Relaxed surfaces of CoAlSi (P21/m)

Miller indices refer to the conventional cell with roughly a = 4.6 Å, b = 3.9 Å, c = 4.9 Å, beta = 108.8°. A slab's termination, or an adsorbate's site, needn't be the most stable one. Unless it was free, the lattice is the bulk crystal's, which may come from another functional.

A (100) slab (8 Al, 8 Co and 8 Si atoms), relaxed in r2SCAN:
24
Lattice="3.8619 0 0 0 4.8363 0 0 0 30.1862" pbc="T T F"
Si 0.965 2.045 7.1
Al 2.896 4.177 8.02
Co 2.896 1.749 8.087
Co 0.965 3.135 9.183
Al 0.965 0.705 9.319
Si 2.896 2.472 10.256
Si 0.965 3.81 11.313
Al 2.896 0.753 12.277
Co 2.896 3.158 12.429
Co 0.965 4.599 13.461
Al 0.965 2.16 13.571
Si 2.896 3.95 14.572
Si 0.965 0.413 15.614
Al 2.896 2.203 16.615
Co 2.896 4.6 16.726
Co 0.965 1.204 17.758
Al 0.965 3.609 17.909
Si 2.896 0.552 18.873
Si 0.965 1.891 19.93
Al 2.896 3.658 20.867
Co 2.896 1.228 21.003
Co 0.965 2.614 22.1
Al 0.965 0.185 22.166
Si 2.896 2.318 23.086

A (001) slab (6 Al, 6 Co and 6 Si atoms), relaxed in r2SCAN:
18
Lattice="3.8619 0 0 0 4.5404 0 0 0 26.8377" pbc="T T F"
Al 2.896 1.053 7.077
Co 0.965 1.457 8.267
Si 0.965 3.709 8.397
Si 2.896 2.334 9.348
Co 2.896 0.046 9.38
Al 0.965 0.828 10.654
Al 2.896 3.707 11.6
Co 0.965 4.492 12.912
Si 0.965 2.199 12.954
Si 2.896 0.793 13.884
Co 2.896 3.04 13.926
Al 0.965 3.825 15.238
Al 2.896 2.164 16.183
Si 0.965 0.657 17.49
Co 0.965 2.945 17.458
Si 2.896 3.823 18.441
Co 2.896 1.534 18.571
Al 0.965 1.938 19.761

A (011) slab (10 Al, 10 Co and 10 Si atoms), relaxed in r2SCAN:
30
Lattice="4.5404 0 0 -1.549 5.992 0 0 0 27.905" pbc="T T F"
Al 1.009 1.372 7.337
Si 0.87 5.171 7.544
Co 3.132 5.242 7.695
Co 0.001 3.238 8.44
Si 2.277 3.26 8.444
Al 3.617 0.983 9.027
Al -0.712 5.041 9.932
Si 0.827 2.701 10.483
Co 3.082 2.796 10.626
Co -0.049 0.734 11.382
Si 2.205 0.815 11.46
Al 2.206 4.488 12.034
Al 3.85 2.514 12.935
Si 0.788 0.246 13.502
Co 3.038 0.269 13.543
Co 2.945 4.248 14.362
Si 0.655 4.271 14.403
Al 2.133 2.003 14.97
Al 3.777 0.029 15.871
Si -0.763 3.702 16.445
Co 1.492 3.783 16.523
Co 2.901 1.721 17.279
Si 0.615 1.816 17.422
Al 0.605 5.469 17.973
Al 2.366 3.534 18.878
Co 1.441 1.28 19.465
Si 3.706 1.257 19.461
Co 1.302 5.267 20.21
Si -0.977 5.338 20.361
Al 0.433 3.145 20.568

A (010) slab (8 Al, 8 Co and 8 Si atoms), relaxed in r2SCAN:
24
Lattice="4.5404 0 0 -1.549 4.5815 0 0 0 27.5365" pbc="T T F"
Al 3.752 0.519 6.946
Si 0.791 2.754 6.943
Co 3.038 2.833 7.037
Si 2.186 1.89 8.891
Al -0.718 4.12 8.89
Co -0.053 1.766 8.963
Al 3.732 0.472 10.857
Si 0.801 2.737 10.868
Co 3.052 2.82 10.862
Co -0.046 1.776 12.801
Si 2.205 1.844 12.796
Al -0.715 4.117 12.807
Al 3.706 0.464 14.73
Si 0.786 2.737 14.741
Co 3.037 2.805 14.736
Co -0.06 1.762 16.674
Si 2.191 1.845 16.668
Al -0.741 4.109 16.679
Al 3.709 0.462 18.646
Si 0.805 2.691 18.646
Co 3.044 2.815 18.573
Co -0.047 1.749 20.5
Si 2.2 1.827 20.594
Al -0.761 4.063 20.59
